Relaxed structures from a DFT study of a C dangling bond (backed by three Si, a C adatom over a second-layer C) near the interface of SiO2 on the polar faces of 4H-SiC (model 2)

They can include metastable forms and reference structures, such as a clean host or a free molecule. Learned potentials proposed many of the starting structures, and made any amorphous part.

A periodic cell (C182H15O124Si238, charge +1), relaxed in HSE06:
559
Lattice="10.6704 11.089 0 -11.524 11.089 0 -0.5752 0.4311 25.8088" pbc="T T T"
C -2.28 4.261 0.746
C 2.792 5.805 0.736
C -4.025 10.177 0.675
C 7.073 10.176 0.678
C -6.978 10.985 0.692
C 4.119 10.984 0.694
C -9.938 11.713 0.694
C 1.16 11.713 0.694
C -1.844 12.41 0.672
C 9.253 12.409 0.673
C -7.837 13.962 0.718
C 3.26 13.961 0.717
C -2.707 15.352 0.747
C -5.705 16.163 0.709
C 5.392 16.162 0.708
C 2.364 16.894 0.735
C 0.701 3.565 0.822
C -0.187 6.511 0.788
C -3.141 7.256 0.784
C -6.136 7.998 0.769
C 4.961 7.998 0.774
C 1.96 8.741 0.791
C -0.997 9.477 0.79
C -4.84 13.157 0.783
C 6.257 13.155 0.784
C 0.274 14.655 0.822
C -0.615 17.6 0.789
C -3.568 18.345 0.789
C 1.532 19.83 0.79
C -1.425 20.565 0.792
Si -7.418 9.232 1.322
Si 3.68 9.232 1.326
Si -2.292 10.699 1.305
Si 8.804 10.699 1.308
Si -8.258 12.227 1.347
Si 2.839 12.226 1.348
Si -6.124 14.407 1.332
Si 4.973 14.406 1.331
Si 0.281 1.827 1.356
Si 2.401 4.078 1.392
Si -0.592 4.783 1.413
Si -3.552 5.527 1.352
Si 4.51 6.291 1.358
Si 1.525 7.027 1.394
Si -1.445 7.759 1.387
Si -4.435 8.466 1.376
Si 6.662 8.465 1.381
Si -10.391 9.993 1.353
Si 0.707 9.993 1.353
Si -5.272 11.443 1.358
Si 5.826 11.442 1.36
Si -0.145 12.917 1.355
Si -3.13 13.634 1.356
Si 7.967 13.633 1.356
Si 1.974 15.167 1.391
Si -1.019 15.872 1.414
Si -3.979 16.616 1.356
Si 4.083 17.38 1.355
Si 1.097 18.116 1.394
Si -1.873 18.847 1.391
C 0.27 1.832 3.25
C -3.571 5.527 3.248
C -7.415 9.251 3.229
C 3.683 9.25 3.233
C 0.698 9.99 3.248
C -2.309 10.708 3.216
C 8.787 10.708 3.22
C -5.278 11.442 3.247
C 5.82 11.441 3.25
C -8.26 12.204 3.241
C 2.838 12.203 3.242
C -0.156 12.921 3.248
C -3.135 13.656 3.249
C 7.962 13.654 3.248
C -6.127 14.42 3.232
C 4.971 14.418 3.231
C 4.1 17.364 3.248
C 0.269 21.079 3.249
C 2.404 4.065 3.273
C -0.588 4.794 3.288
C 4.527 6.276 3.252
C 1.544 7.021 3.275
C -1.44 7.755 3.272
C -4.428 8.489 3.262
C 6.669 8.488 3.268
C 1.978 15.153 3.271
C -1.015 15.883 3.29
C -3.998 16.616 3.253
C 1.116 18.109 3.276
C -1.867 18.844 3.277
Si 0.696 3.56 3.889
Si -2.297 4.292 3.88
Si 2.826 5.788 3.889
Si -0.161 6.525 3.892
Si -3.146 7.256 3.875
Si -6.142 8.006 3.861
Si 4.956 8.006 3.867
Si 1.975 8.755 3.869
Si -1.013 9.488 3.86
Si -4.001 10.214 3.867
Si 7.096 10.213 3.873
Si -6.987 10.964 3.865
Si 4.111 10.963 3.869
Si -9.969 11.703 3.876
Si 1.128 11.702 3.876
Si -1.864 12.425 3.864
Si 9.232 12.425 3.867
Si -4.85 13.176 3.859
Si 6.248 13.175 3.861
Si -7.832 13.925 3.876
Si 3.266 13.925 3.875
Si 0.269 14.648 3.888
Si -2.723 15.381 3.884
Si -5.709 16.136 3.871
Si 5.388 16.135 3.867
Si 2.399 16.876 3.886
Si -0.588 17.614 3.896
Si -3.573 18.344 3.881
Si 1.547 19.845 3.867
Si -1.44 20.576 3.863
C -6.144 8 5.747
C -1.008 9.487 5.748
C -3.998 10.224 5.75
C -4.857 13.182 5.749
C 0.697 3.563 5.776
C -2.296 4.294 5.764
C 2.827 5.782 5.772
C -0.153 6.522 5.771
C -3.144 7.253 5.757
C 4.955 8 5.755
C 1.975 8.748 5.759
C 7.099 10.222 5.758
C -6.991 10.966 5.753
C 4.107 10.965 5.758
C -9.972 11.704 5.766
C 1.126 11.704 5.766
C -1.859 12.435 5.751
C 9.236 12.434 5.756
C 6.242 13.18 5.753
C -7.837 13.919 5.768
C 3.26 13.918 5.767
C 0.271 14.651 5.776
C -2.722 15.385 5.77
C -5.711 16.131 5.761
C 5.386 16.129 5.754
C 2.399 16.869 5.767
C -0.582 17.61 5.777
C -3.572 18.343 5.766
C 1.546 19.839 5.754
C -1.437 20.576 5.754
Si -0.156 0.118 6.391
Si 1.98 2.336 6.402
Si -1.011 3.069 6.396
Si 4.108 4.554 6.4
Si 1.123 5.29 6.405
Si -1.857 6.017 6.38
Si -4.859 6.764 6.37
Si 6.239 6.765 6.379
Si 3.246 7.508 6.384
Si 0.266 8.251 6.386
Si -2.714 8.987 6.364
Si 8.383 8.987 6.372
Si -5.713 9.728 6.364
Si 5.385 9.727 6.372
Si -8.695 10.47 6.391
Si 2.401 10.47 6.392
Si -0.584 11.207 6.39
Si -3.57 11.957 6.368
Si 7.526 11.954 6.377
Si -6.557 12.687 6.392
Si 4.54 12.688 6.392
Si 1.553 13.424 6.402
Si -1.437 14.156 6.397
Si -4.43 14.901 6.395
Si 6.667 14.903 6.393
Si 3.682 15.644 6.398
Si 0.697 16.377 6.405
Si -2.286 17.109 6.39
Si 2.815 18.596 6.374
Si -0.158 19.34 6.388
C -2.713 8.987 8.244
C -5.714 9.724 8.247
C -1.009 3.072 8.295
C -4.003 3.819 8.294
C 1.125 5.289 8.304
C -1.844 6.008 8.26
C -4.857 6.761 8.255
C 3.238 7.504 8.272
C 0.266 8.248 8.283
C 5.384 9.724 8.262
C -8.697 10.47 8.288
C 2.398 10.47 8.289
C -11.684 11.207 8.29
C -0.587 11.206 8.289
C -3.567 11.972 8.251
C 7.528 11.963 8.268
C -6.556 12.688 8.292
C 4.541 12.689 8.292
C -9.545 13.425 8.301
C 1.552 13.425 8.301
C -1.434 14.16 8.296
C -4.43 14.906 8.296
C -7.419 15.644 8.3
C 3.679 15.645 8.298
C 0.699 16.376 8.304
C -2.277 17.104 8.28
C -5.283 17.851 8.271
C 2.802 18.59 8.253
C -0.159 19.337 8.285
C -3.141 20.076 8.259
Si -3.124 7.241 8.826
Si -6.165 7.986 8.834
Si -3.994 10.245 8.818
Si 7.101 10.235 8.84
Si -3.558 18.337 8.85
Si -1.437 1.354 8.911
Si 0.697 3.566 8.926
Si -2.292 4.302 8.916
Si -5.287 5.051 8.918
Si 2.824 5.787 8.927
Si -0.155 6.523 8.916
Si 4.943 7.989 8.857
Si -9.123 8.742 8.902
Si 1.969 8.742 8.901
Si -1.018 9.476 8.898
Si -6.982 10.955 8.896
Si 4.11 10.96 8.892
Si -9.978 11.701 8.917
Si 1.115 11.702 8.917
Si -1.866 12.44 8.914
Si -4.848 13.181 8.916
Si 6.249 13.188 8.913
Si -7.837 13.918 8.922
Si 3.259 13.922 8.922
Si 0.271 14.654 8.927
Si -2.717 15.385 8.915
Si -5.715 16.133 8.917
Si 2.401 16.878 8.928
Si -0.576 17.611 8.916
Si -1.438 20.567 8.895
C -3.115 7.231 10.671
C -6.176 7.973 10.685
C 4.941 7.98 10.733
C 7.103 10.235 10.706
C -3.99 10.252 10.661
C -3.556 18.335 10.719
C -1.439 1.353 10.811
C 0.693 3.571 10.822
C -2.297 4.305 10.815
C -5.291 5.048 10.823
C 2.82 5.793 10.836
C -0.153 6.529 10.819
C -9.115 8.746 10.793
C 1.975 8.746 10.79
C -1.017 9.471 10.791
C -6.977 10.952 10.784
C 4.115 10.957 10.783
C -9.984 11.704 10.812
C 1.11 11.704 10.812
C -1.868 12.436 10.815
C -4.842 13.178 10.82
C 6.255 13.186 10.816
C -7.838 13.919 10.816
C 3.259 13.922 10.815
C 0.269 14.659 10.823
C -2.721 15.387 10.813
C -5.719 16.129 10.825
C 2.4 16.883 10.837
C -0.573 17.615 10.818
C -1.436 20.563 10.791
Si -4.429 8.488 11.093
Si 6.67 8.491 11.2
Si -0.594 4.805 11.445
Si -3.578 5.564 11.409
Si -1.464 7.745 11.414
Si -7.389 9.215 11.399
Si 3.688 9.224 11.383
Si -10.391 9.969 11.425
Si 0.691 9.969 11.425
Si -2.316 10.695 11.395
Si 8.8 10.707 11.378
Si -5.255 11.43 11.396
Si 5.832 11.451 11.38
Si -8.263 12.183 11.415
Si 2.826 12.191 11.413
Si -1.016 15.889 11.444
Si -4.004 16.632 11.396
Si -1.869 18.834 11.399
Si 0.262 1.855 11.46
Si -2.708 2.584 11.472
Si 2.4 4.06 11.461
Si -6.562 6.292 11.464
Si 4.525 6.273 11.45
Si 1.547 7.044 11.469
Si -0.171 12.942 11.462
Si -3.136 13.661 11.475
Si -6.13 14.391 11.465
Si 4.966 14.407 11.463
Si 1.976 15.156 11.462
Si 1.134 18.133 11.47
C -4.435 8.478 12.816
C 6.663 8.472 12.983
C -0.607 4.819 13.335
C -3.595 5.599 13.304
C -1.498 7.744 13.345
C -7.343 9.208 13.301
C 3.724 9.222 13.287
C -10.394 9.965 13.322
C 0.691 9.968 13.32
C -2.339 10.66 13.29
C 8.788 10.677 13.275
C -5.227 11.4 13.303
C 5.853 11.431 13.288
C -8.255 12.168 13.296
C 2.84 12.172 13.296
C -1.031 15.905 13.335
C -4.021 16.652 13.293
C -1.889 18.833 13.332
C 0.246 1.866 13.384
C -2.697 2.585 13.414
C 2.403 4.062 13.361
C -6.553 6.304 13.447
C 4.525 6.272 13.437
C 1.546 7.085 13.391
C -0.186 12.952 13.385
C -3.123 13.661 13.416
C -6.122 14.373 13.389
C 4.972 14.385 13.386
C 1.981 15.158 13.362
C 1.133 18.173 13.39
Si -3.327 7.431 13.833
Si 5.045 8.021 13.806
Si -4.056 9.969 13.815
Si 7.082 10.128 13.76
Si -6.934 10.939 13.838
Si 4.149 10.952 13.841
Si -3.636 18.403 13.782
Si -5.894 8.068 13.855
Si -1.036 9.456 13.87
Si -9.978 11.704 13.91
Si 1.11 11.703 13.909
Si -0.581 17.624 13.948
Si -1.438 20.55 13.874
Si 0.673 3.611 13.989
Si -2.324 4.38 13.958
Si -5.26 5.05 13.952
Si 2.769 5.796 14.028
Si -0.191 6.548 13.951
Si -9.04 8.829 14.009
Si 2.018 8.832 14.009
Si -1.876 12.342 13.998
Si 9.233 12.373 13.999
Si -4.823 13.103 13.981
Si 6.27 13.142 13.981
Si -7.856 13.876 13.953
Si 3.243 13.886 13.95
Si 0.254 14.694 13.989
Si -2.737 15.432 13.961
Si -5.691 16.113 13.958
Si 2.376 16.9 14.03
C 6.679 8.502 14.665
C -4.419 8.503 15.128
H -10.013 11.699 15.376
H 1.086 11.697 15.375
O -1.128 9.435 15.501
O -6.834 10.874 15.464
O 4.273 10.855 15.459
O -1.574 20.519 15.496
O 0.676 3.877 15.629
O -2.487 4.535 15.594
O -5.085 5.051 15.584
O -0.061 6.42 15.585
O -8.858 9.217 15.64
O 2.24 9.216 15.634
O -1.8 11.996 15.624
O 9.287 11.992 15.616
O -4.753 12.972 15.607
O 6.339 12.962 15.601
O -7.934 13.75 15.575
O 3.166 13.75 15.571
O 0.255 14.967 15.628
O -2.918 15.627 15.591
O -5.509 16.158 15.582
O -0.479 17.507 15.582
O 2.487 5.755 15.666
O 2.07 16.847 15.667
H -4.403 8.514 16.212
Si 0.993 5.367 16.257
Si 0.581 16.455 16.256
Si -3.782 4.835 16.532
Si -7.907 10.251 16.5
Si 3.188 10.251 16.499
Si -1.505 10.631 16.496
Si 9.584 10.63 16.494
Si -4.21 15.925 16.536
Si -7.951 13.102 17.048
Si 3.147 13.109 17.046
O -8.595 11.594 17.134
O 2.507 11.598 17.124
Si -4.932 13.206 17.196
Si 6.166 13.207 17.193
O -2.772 10.227 17.438
O 8.314 10.221 17.428
O -3.571 6.079 17.513
O -0.251 10.802 17.49
O -4.503 14.714 17.53
O 6.607 14.708 17.528
O -3.992 17.172 17.508
O -0.683 21.893 17.482
O -7.052 9.521 17.645
O 4.04 9.52 17.642
O -6.454 12.968 17.614
O 4.642 12.974 17.612
O 0.823 5.478 17.85
O 0.402 16.568 17.849
O -8.738 14.15 17.995
O 2.359 14.153 17.994
O -3.998 12.336 18.141
O 7.089 12.324 18.136
O -5.296 7.714 18.471
O 5.802 7.716 18.46
Si -3.17 11.117 18.745
Si 7.921 11.108 18.739
Si 4.505 8.576 18.849
O 0.762 1.807 18.872
Si -4.186 6.63 18.897
Si -6.594 8.578 18.853
O 0.341 12.895 18.873
Si -4.611 17.726 18.89
Si -11.356 11.445 18.959
Si -0.256 11.445 18.965
O -7.802 7.557 19.09
O 3.297 7.556 19.087
Si -9.582 13.851 19.342
Si 1.517 13.853 19.343
O 9.3 11.551 19.449
Si 0.13 16.491 19.45
Si 0.556 5.401 19.451
O -1.792 11.557 19.459
O -2.984 7.428 19.59
O -3.409 18.521 19.586
O -4.753 5.486 19.922
O -0.972 5.752 19.876
O -0.502 8.336 19.939
O -4.04 10.418 19.894
O 7.057 10.413 19.896
O -5.179 16.582 19.917
O -1.399 16.842 19.871
O -0.927 19.424 19.936
O 1.108 3.986 19.955
O -10.442 10.625 20.009
O 0.658 10.625 20.016
O 0.682 15.076 19.955
O -6.324 9.358 20.247
O 4.773 9.356 20.243
O 3.795 5.257 20.312
O 1.425 6.434 20.329
Si -1.587 7.194 20.323
O 3.367 16.345 20.313
O 0.997 17.522 20.331
Si -2.013 18.283 20.32
Si 3.001 6.655 20.378
O -6.209 11.908 20.388
O 4.889 11.906 20.39
O -8.59 13.203 20.427
O 2.51 13.204 20.426
Si 2.573 17.743 20.38
Si -5.394 10.576 20.759
Si 5.703 10.572 20.76
Si 0.181 9.415 20.946
Si -6.288 15.937 20.92
Si 4.806 15.934 20.923
Si -0.245 20.504 20.942
Si -7.168 12.957 21.14
Si 3.93 12.955 21.142
O -6.3 14.331 21.103
O 4.797 14.329 21.107
O -7.614 7.402 21.721
O 3.484 7.403 21.719
O 1.382 8.851 21.842
O 0.958 19.944 21.837
O -1.918 7.423 21.898
O -2.343 18.51 21.895
O -0.978 9.875 21.982
O -1.404 20.963 21.979
O -5.057 10.616 22.346
O 6.039 10.612 22.348
O -5.717 5.435 22.431
O -6.141 16.524 22.429
O -7.536 12.305 22.581
O 3.561 12.303 22.582
Si -8.406 8.424 22.669
Si 2.692 8.422 22.669
Si -1.762 8.748 22.823
Si -2.188 19.836 22.821
O -7.569 9.732 23.098
O 3.528 9.731 23.096
O -3.107 9.376 23.41
O 7.99 9.373 23.409
Si -4.095 10.633 23.646
Si 7.002 10.629 23.647
Si -8.007 11.189 23.642
Si 3.09 11.188 23.643
O -3.367 12.072 23.784
O 7.729 12.069 23.785
O -9.619 11.073 23.884
O 1.478 11.073 23.885
Si -6.022 15.803 23.864
Si 5.075 15.802 23.864
O -4.084 4.201 23.982
O -4.511 15.29 23.983
O -0.419 1.158 24.105
O 2.699 4.943 24.085
O 2.441 7.636 24.054
O -0.884 8.299 24.105
O -0.845 12.249 24.105
O -6.946 14.473 24.061
O 4.151 14.472 24.062
O 2.271 16.032 24.085
O 2.008 18.726 24.053
O -1.31 19.388 24.103
O -1.749 3.368 24.222
O -2.135 6.005 24.234
O -9.627 13.591 24.154
O 1.471 13.59 24.153
O -2.175 14.46 24.223
O -2.565 17.097 24.235
O 0.448 6.029 24.257
O 0.019 17.116 24.258
Si -1.815 1.798 24.613
Si -10.432 12.258 24.644
Si 0.665 12.258 24.644
Si -2.242 12.89 24.613
Si -2.712 4.579 24.713
Si 1.989 6.234 24.709
Si -8.454 14.567 24.68
Si 2.643 14.567 24.68
Si -3.139 15.67 24.714
Si 1.56 17.323 24.708
Si -0.846 6.828 24.769
Si -1.274 17.918 24.77
O -5.876 5.77 25.079
O -4.842 10.379 25.062
O 6.258 10.375 25.064
O -7.38 11.624 25.073
O 3.718 11.62 25.075
O -6.302 16.859 25.08
H 0.122 4.019 25.536
H -3.734 7.711 25.497
H -6.679 8.417 25.484
H 4.42 8.418 25.489
H 1.354 9.158 25.506
H -1.542 9.858 25.508
H -5.421 13.54 25.5
H 5.676 13.537 25.5
H -0.306 15.109 25.536
H -4.161 18.801 25.502
H 0.923 20.246 25.506
H -1.973 20.945 25.511
